Relaxed point defects in Ba2PdF6 (Cmce)

Each is one defect in a periodic cell, named by the atoms that it adds and removes. Nearby atoms may have rearranged, and its site needn't be the most stable one. Unless it was free, the lattice is the bulk crystal's, which may come from another functional.

One Ba vacancy (Ba15F48Pd8, charge -2), relaxed in r2SCAN:
71
Lattice="-8.5437 -3.1012 6.1936 8.5437 3.1012 6.1936 -8.5437 9.3036 0" pbc="T T T"
F -7.218 8.318 0.974
F -4.26 4.553 1.526
F -4.518 7.499 1.736
F 1.247 2.054 2.043
F -7.131 5.081 2.078
F -1.538 2.198 2.208
Pd -8.499 6.168 3.022
Ba -2.736 6.234 3.031
Ba -5.785 9.303 3.034
Ba -5.768 3.081 3.1
Pd -0.034 3.113 3.106
Ba -2.737 -0.037 3.158
F -9.835 7.275 3.894
F 1.465 4.033 4.022
F -7.063 7.116 4.003
F -7.156 1.002 4.067
F -1.343 4.17 4.148
F -4.546 -1.279 4.417
F -4.246 4.713 4.638
F -4.254 1.638 4.682
F 4.283 1.568 4.659
F -4.274 7.791 4.669
F 1.383 1.064 5.043
F -9.716 3.941 5.04
F -7.184 -2.094 5.213
F -1.412 1.045 5.236
F 1.386 7.154 5.203
F -6.955 3.947 5.332
F -1.442 7.12 5.263
Ba -11.284 -0.036 6.181
Ba -5.811 0.007 6.214
Pd 0.061 0.09 6.159
Pd -8.474 3.019 6.21
Ba -2.729 3.143 6.204
Ba 2.753 3.065 6.178
Ba -5.822 6.219 6.184
Pd 0.002 6.172 6.22
Ba -2.748 9.283 6.193
Ba 2.721 9.316 6.171
F -9.967 2.076 7.116
F -6.988 8.459 7.062
F -1.485 11.458 7.125
F 1.44 5.196 7.168
F -1.367 5.196 7.256
F -9.755 8.468 7.295
F -7.177 2.042 7.352
F -4.252 1.578 7.733
F -4.26 4.636 7.742
F 4.272 4.581 7.734
F -4.256 7.711 7.711
F -4.273 10.803 7.7
F -4.45 -1.406 7.857
F -1.379 8.297 8.235
F -1.424 2.124 8.313
F 1.392 2.139 8.285
F -9.667 4.972 8.401
F -6.924 5.376 8.484
Ba -2.739 -0.068 9.219
Ba -5.774 3.11 9.302
Pd -0.014 3.107 9.283
Ba -2.743 6.261 9.35
Ba -5.787 9.305 9.316
Pd -8.503 6.201 9.358
F -10.059 7.065 10.224
F -1.431 4.067 10.269
F -7.308 7.392 10.395
F -4.453 7.608 10.701
F -4.276 1.557 10.834
F -4.258 4.638 10.866
F -1.429 0.993 11.337
Pd -0.051 0.014 12.361

One Pd vacancy (Ba16F48Pd7, charge -2), relaxed in r2SCAN:
71
Lattice="-8.5437 -3.1012 6.1936 8.5437 3.1012 6.1936 -8.5437 9.3036 0" pbc="T T T"
F -6.975 8.113 1.17
F -4.276 4.625 1.568
F -7.147 5.141 2.122
F -1.425 2.202 2.191
F 1.432 2.22 2.198
Ba -2.668 -0.038 3.018
Ba -5.85 9.284 3.016
Ba -5.782 3.084 3.088
Pd -8.527 6.173 3.1
Ba -2.744 6.201 3.093
Pd -0.005 3.163 3.158
F -7.148 1.032 4.059
F -1.418 4.127 4.149
F 1.384 4.155 4.146
F -7.123 7.147 4.104
F -9.897 7.164 4.123
F -4.146 -1.501 4.635
F -12.804 4.688 4.648
F -4.288 7.772 4.607
F -4.279 1.593 4.654
F 4.265 1.594 4.652
F -4.266 4.684 4.653
F 4.164 4.695 4.67
F -6.973 -1.903 5.039
F -1.4 0.984 5.207
F 1.394 0.969 5.184
F -9.928 4.084 5.208
F -7.107 4.076 5.221
F -1.412 7.195 5.205
F 1.388 7.186 5.208
Ba -11.232 -0.051 6.165
Ba -5.821 -0.056 6.171
Pd -8.525 3.095 6.192
Ba -2.76 3.07 6.202
Ba 2.735 3.079 6.199
Ba -11.277 6.22 6.189
Ba -5.782 6.23 6.184
Pd -0.016 6.207 6.194
Pd -8.542 9.303 6.192
Ba -2.723 9.357 6.217
Ba 2.695 9.35 6.222
F -9.928 2.114 7.179
F -7.128 2.109 7.182
F -1.437 5.227 7.164
F 1.387 5.216 7.177
F -9.935 8.332 7.201
F -7.142 8.317 7.178
F -1.576 11.217 7.338
F -12.702 4.602 7.719
F -4.277 4.616 7.732
F 4.262 4.612 7.739
F -12.805 7.707 7.735
F -4.264 7.707 7.732
F -4.254 1.528 7.781
F -4.398 10.799 7.754
F -9.921 5.142 8.238
F -7.119 5.176 8.243
F 1.355 2.137 8.263
F -1.418 2.157 8.279
F -1.394 8.27 8.328
Pd -8.537 6.136 9.231
Ba -5.794 3.099 9.296
Pd -0.015 3.128 9.288
Ba -2.76 6.216 9.298
Ba -2.689 0.017 9.369
Ba -5.879 9.338 9.371
F -9.976 7.078 10.188
F -7.121 7.1 10.202
F -1.394 4.164 10.265
F -4.264 4.674 10.82
F -1.548 1.214 11.186

One interstitial F atom (Ba16F49Pd8, charge -1), loosely relaxed in r2SCAN:
73
Lattice="-8.5437 -3.1012 6.1936 8.5437 3.1012 6.1936 -8.5437 9.3036 0" pbc="T T T"
Pd -8.54 9.283 0.009
F -7.144 8.27 0.975
F -4.26 4.629 1.541
F 1.416 2.054 2.045
F -1.408 2.034 2.066
F -7.12 5.222 2.126
Ba -2.793 -0.022 3.048
Pd 0.005 3.075 2.987
Ba -5.742 3.121 3.139
Pd -8.54 6.202 3.092
Ba -2.72 6.22 3.073
Ba -5.812 9.281 3.072
F -1.442 4.087 3.868
F 1.449 4.107 3.853
F -7.127 1.064 4.123
F -7.118 7.149 4.084
F -9.96 7.18 4.058
F -4.276 -1.53 4.647
F -4.217 1.584 4.645
F 4.208 1.567 4.646
F -4.209 4.714 4.644
F -4.27 7.781 4.625
F -12.819 4.683 4.669
F 4.232 4.695 4.655
F 1.429 7.211 5.113
F -1.391 7.251 5.137
F -1.453 0.762 5.183
F 1.433 0.767 5.192
F -9.934 4.135 5.209
F -7.126 4.119 5.218
F -7.12 -2.127 5.254
Ba -11.315 -0.033 6.196
Ba -5.766 0.03 6.187
Pd -8.539 3.122 6.177
Ba -2.484 3.093 6.193
F 0.002 3.099 6.192
Ba 2.489 3.108 6.189
Ba -11.275 6.23 6.187
Ba -5.747 6.19 6.194
Pd 0.017 6.304 6.165
Pd -8.554 9.199 6.217
Ba -2.788 9.315 6.185
Ba 2.739 9.275 6.194
F -9.96 2.127 7.125
F -7.132 2.128 7.144
F -1.43 5.435 7.187
F 1.456 5.436 7.202
F -7.145 8.252 7.243
F -1.408 11.385 7.161
F -9.962 8.288 7.272
F -4.226 1.504 7.728
F -12.805 4.618 7.711
F -4.202 4.634 7.736
F 4.224 4.615 7.737
F -12.823 7.708 7.735
F -4.326 10.789 7.737
F -4.267 7.723 7.756
F -9.94 5.234 8.28
F -7.123 5.234 8.295
F -1.418 8.354 8.294
F -1.447 2.098 8.532
F 1.445 2.112 8.514
Ba -5.743 3.112 9.232
Ba -2.794 -0.014 9.343
Pd -8.54 6.201 9.286
Ba -2.723 6.224 9.308
Ba -5.818 9.285 9.308
Pd 0 3.127 9.395
F -1.409 4.148 10.34
F -9.956 7.168 10.278
F -7.138 7.167 10.292
F -4.257 4.695 10.84
F -1.403 0.973 11.43

One interstitial Ba atom (Ba17F48Pd8, charge +2), relaxed in r2SCAN:
73
Lattice="-8.5437 -3.1012 6.1936 8.5437 3.1012 6.1936 -8.5437 9.3036 0" pbc="T T T"
F -7.163 8.385 0.956
F -4.29 4.637 1.533
F -4.131 1.594 1.605
F -4.278 7.722 1.552
F -1.374 2.12 2.085
F 1.401 2.1 2.119
F -7.165 5.227 2.067
Ba -5.873 3.121 3.018
Pd 0.006 3.093 3.048
Pd -8.541 6.203 3.093
Ba -2.772 6.213 3.081
Ba -5.764 9.29 3.077
Ba -2.664 -0.02 3.167
F -7.158 0.976 4.098
F -1.435 3.979 4.14
F -9.916 7.178 4.12
F -7.16 7.243 4.053
F 1.436 3.974 4.162
F -4.408 1.507 4.581
F -12.801 4.681 4.634
F -4.396 4.728 4.568
F -4.126 10.831 4.58
F -4.247 -1.536 4.654
F -4.266 7.787 4.661
F -7.213 -2.108 5.109
F -9.913 4.019 5.229
F -7.078 4.022 5.221
F -1.384 7.18 5.19
F -1.423 1.057 5.315
F 1.454 1.054 5.318
F 1.389 7.232 5.277
Ba -5.851 -0.103 6.188
Ba -11.228 0.102 6.195
Pd -8.49 3.071 6.227
Ba -3.332 3.101 6.188
Ba 0.001 3.096 6.188
Ba 3.337 3.1 6.191
Ba -11.261 6.139 6.191
Pd -0.011 6.245 6.198
Ba -5.887 6.253 6.18
Pd -8.526 9.254 6.184
Ba -2.651 9.253 6.199
Ba 2.725 9.366 6.19
F -1.452 5.142 7.058
F 1.423 5.133 7.07
F -9.92 8.266 7.114
F -7.078 2.089 7.204
F -7.149 8.325 7.191
F -1.454 11.478 7.162
F -9.869 2.109 7.273
F -12.79 7.705 7.725
F -4.27 7.717 7.719
F -4.376 1.455 7.803
F -4.412 4.676 7.802
F -4.142 10.777 7.814
F -1.432 2.228 8.222
F 1.44 2.218 8.238
F -9.975 5.219 8.347
F -7.174 5.193 8.284
F -1.377 8.264 8.327
Ba -2.662 -0.023 9.216
Pd 0.002 3.107 9.332
Pd -8.54 6.202 9.286
Ba -2.77 6.217 9.304
Ba -5.764 9.291 9.301
Ba -5.878 3.121 9.361
F -7.105 7.183 10.227
F -1.39 4.103 10.264
F -9.906 7.211 10.289
F -4.161 1.647 10.774
F -4.288 4.699 10.847
F -1.461 1.008 11.375
Pd -0.046 0.028 12.349

Pd in place of one F atom (Ba16F47Pd9, charge +1), loosely relaxed in r2SCAN:
72
Lattice="-8.5437 -3.1012 6.1936 8.5437 3.1012 6.1936 -8.5437 9.3036 0" pbc="T T T"
F -7.212 8.197 0.836
F -4.269 4.603 1.545
F -4.242 1.558 1.606
F -1.367 2.122 2.099
F 1.432 2.084 2.136
F -7.085 5.246 2.147
Ba -5.893 9.145 2.852
Ba -2.682 0.02 3.118
Pd 0.032 3.095 3.1
Pd -8.517 6.188 3.125
Ba -2.72 6.187 3.067
Ba -5.764 3.13 3.167
F -7.095 0.955 4.042
F -1.369 4.094 4.072
F 1.433 4.057 4.115
F -9.933 7.183 4.077
F -7.133 7.159 4.145
F -4.258 7.839 4.632
F -4.241 -1.501 4.658
F -4.215 1.567 4.683
F 4.251 4.646 4.685
F -12.793 4.671 4.656
F -4.201 4.678 4.67
F 3.671 1.413 4.778
F -1.12 1.176 5.029
F -1.397 7.173 5.146
F -7.154 -2.107 5.208
F -9.934 4.088 5.215
F -7.125 4.089 5.23
F 1.396 7.158 5.193
Pd -5.995 9.474 6.002
Ba 2.752 9.233 6.14
Ba -11.253 0.003 6.193
Ba -5.799 0.003 6.205
Pd 0.022 0.038 6.176
Pd -8.535 3.099 6.198
Ba -2.667 3.072 6.207
Ba -5.737 6.113 6.204
Ba -11.247 6.214 6.197
Pd -0.025 6.232 6.201
Ba -2.615 9.256 6.227
Ba 2.664 3.326 6.345
F -10.229 8.557 6.998
F -1.454 11.44 7.119
F -9.937 2.11 7.17
F -7.132 2.11 7.174
F -1.441 5.264 7.17
F -7.151 8.279 7.218
F 1.349 5.344 7.305
F -4.274 1.519 7.746
F -12.806 4.572 7.675
F -4.278 7.757 7.718
F -4.245 10.836 7.706
F -4.245 4.585 7.753
F -12.843 7.671 7.78
F 1.386 2.051 8.322
F -9.948 5.23 8.309
F -7.129 5.265 8.341
F -1.37 8.296 8.323
F -1.419 2.071 8.36
Ba -2.809 0.002 9.288
Ba -5.813 3.082 9.279
Pd 0.007 3.071 9.307
Pd -8.566 6.229 9.295
Ba -2.724 6.185 9.311
Ba -5.752 9.325 9.383
F -10.031 7.193 10.24
F -1.378 4.091 10.277
F -7.174 7.231 10.272
F -4.257 4.641 10.814
F -1.432 1.007 11.366
Pd -0.041 -0.011 12.32

La in place of one Ba atom (Ba15F48LaPd8, atomic moments summing to 1 μB), loosely relaxed in r2SCAN:
72
Lattice="-8.5437 -3.1012 6.1936 8.5437 3.1012 6.1936 -8.5437 9.3036 0" pbc="T T T"
F -7.112 8.346 0.983
F -4.25 1.511 1.566
F -4.273 4.652 1.553
F -1.378 2.089 2.114
F 1.452 2.13 2.133
F -7.124 5.291 2.116
Ba -2.723 -0.03 3.118
Ba -5.807 3.134 3.101
Pd 0.014 3.101 3.093
Ba -2.709 6.24 3.074
Ba -5.842 9.296 3.145
Pd -8.585 6.194 3.171
F -1.407 4.09 4.046
F -7.129 0.985 4.064
F 1.406 4.101 4.076
F -7.161 7.224 4.149
F -10.085 7.037 4.278
F -4.288 1.56 4.633
F 4.272 1.596 4.618
F -4.234 4.7 4.624
F -4.253 7.798 4.611
F -12.74 4.827 4.744
F -12.724 7.68 4.787
F -7.129 -2.12 5.185
F -1.446 0.981 5.184
F -7.171 4.153 5.159
F -1.392 7.182 5.204
F 1.425 7.157 5.209
F 1.433 0.981 5.276
F -10.087 4.271 5.359
Pd -8.535 -3.097 6.187
Ba -11.285 0.001 6.201
Ba -5.824 0.008 6.178
Ba -2.728 3.099 6.175
Ba 2.749 3.107 6.194
Pd -8.58 3.17 6.199
La -11.373 6.201 6.201
Ba -5.795 6.192 6.196
Pd 0.008 6.197 6.198
Pd -8.587 9.23 6.181
Ba -2.723 9.304 6.19
Ba 2.711 9.294 6.192
F -10.105 8.13 7.029
F -7.116 2.122 7.103
F -9.976 2.12 7.189
F -1.404 5.229 7.189
F 1.41 5.217 7.191
F -7.17 8.232 7.216
F -1.392 11.43 7.19
F -12.729 4.719 7.597
F -12.761 7.568 7.647
F -4.263 1.474 7.72
F -4.232 4.614 7.757
F -4.263 7.711 7.768
F -4.271 10.806 7.772
F -10.097 5.373 8.117
F -7.158 5.155 8.218
F -1.403 2.108 8.309
F 1.42 2.114 8.32
F -1.448 8.312 8.321
Pd -8.566 6.208 9.216
Ba -2.714 -0.024 9.261
Ba -5.801 3.107 9.257
Pd 0.004 3.099 9.287
Ba -2.715 6.215 9.316
Ba -5.841 9.266 9.257
F -1.406 4.082 10.268
F -7.062 7.109 10.25
F -9.966 7.211 10.281
F -4.255 1.581 10.818
F -4.267 4.718 10.844
F -1.407 0.976 11.391

La in place of one Ba atom (Ba15F48LaPd8, charge +1), relaxed in HSE06:
72
Lattice="-8.5437 -3.1012 6.1936 8.5437 3.1012 6.1936 -8.5437 9.3036 0" pbc="T T T"
F -7.105 8.33 0.982
F -4.281 4.656 1.553
F -1.372 2.097 2.113
F 1.451 2.127 2.133
F -7.168 5.301 2.138
Ba -2.732 -0.009 3.089
Ba -5.806 3.114 3.097
Pd 0.018 3.097 3.089
Ba -2.722 6.213 3.094
Ba -5.826 9.301 3.13
Pd -8.584 6.196 3.173
F -1.4 4.076 4.045
F -7.139 0.979 4.066
F 1.407 4.088 4.068
F -7.189 7.208 4.126
F -10.029 7.042 4.266
F -4.276 1.552 4.632
F 4.262 1.587 4.624
F -4.256 4.685 4.631
F -4.268 7.79 4.61
F -12.723 4.83 4.753
F -12.693 7.67 4.795
F -7.12 -2.134 5.208
F -1.417 0.926 5.209
F -7.202 4.144 5.185
F -1.394 7.203 5.196
F 1.407 7.184 5.207
F 1.384 0.947 5.294
F -10.041 4.267 5.359
Ba -11.284 0 6.198
Ba -5.824 0.014 6.177
Ba -2.732 3.091 6.181
Ba 2.74 3.112 6.2
Pd -8.585 3.178 6.198
Pd -17.066 6.194 6.197
La -11.375 6.202 6.197
Ba -5.779 6.191 6.191
Pd -0.001 6.212 6.183
Pd -8.584 9.221 6.184
Ba -2.738 9.308 6.191
Ba 2.721 9.288 6.197
F -10.041 8.14 7.026
F -7.161 2.149 7.09
F -9.962 2.166 7.168
F -1.41 5.24 7.159
F 1.399 5.236 7.17
F -7.202 8.251 7.198
F -1.371 11.409 7.186
F -12.686 4.729 7.595
F -12.716 7.565 7.642
F -4.281 1.474 7.729
F -4.255 4.61 7.746
F 4.283 4.618 7.751
F -4.274 7.717 7.767
F -4.27 10.81 7.777
F -10.025 5.376 8.128
F -7.194 5.194 8.247
F -1.395 2.104 8.309
F 1.408 2.104 8.323
F -1.428 8.33 8.365
Pd -8.57 6.214 9.214
Ba -2.737 0.005 9.287
Ba -5.799 3.102 9.275
Pd 0.003 3.095 9.288
Ba -2.725 6.192 9.294
Ba -5.829 9.285 9.266
F -7.131 7.104 10.234
F -9.948 7.191 10.224
F -1.396 4.085 10.265
F -4.259 1.589 10.828
F -4.275 4.724 10.837
F -1.392 0.958 11.414
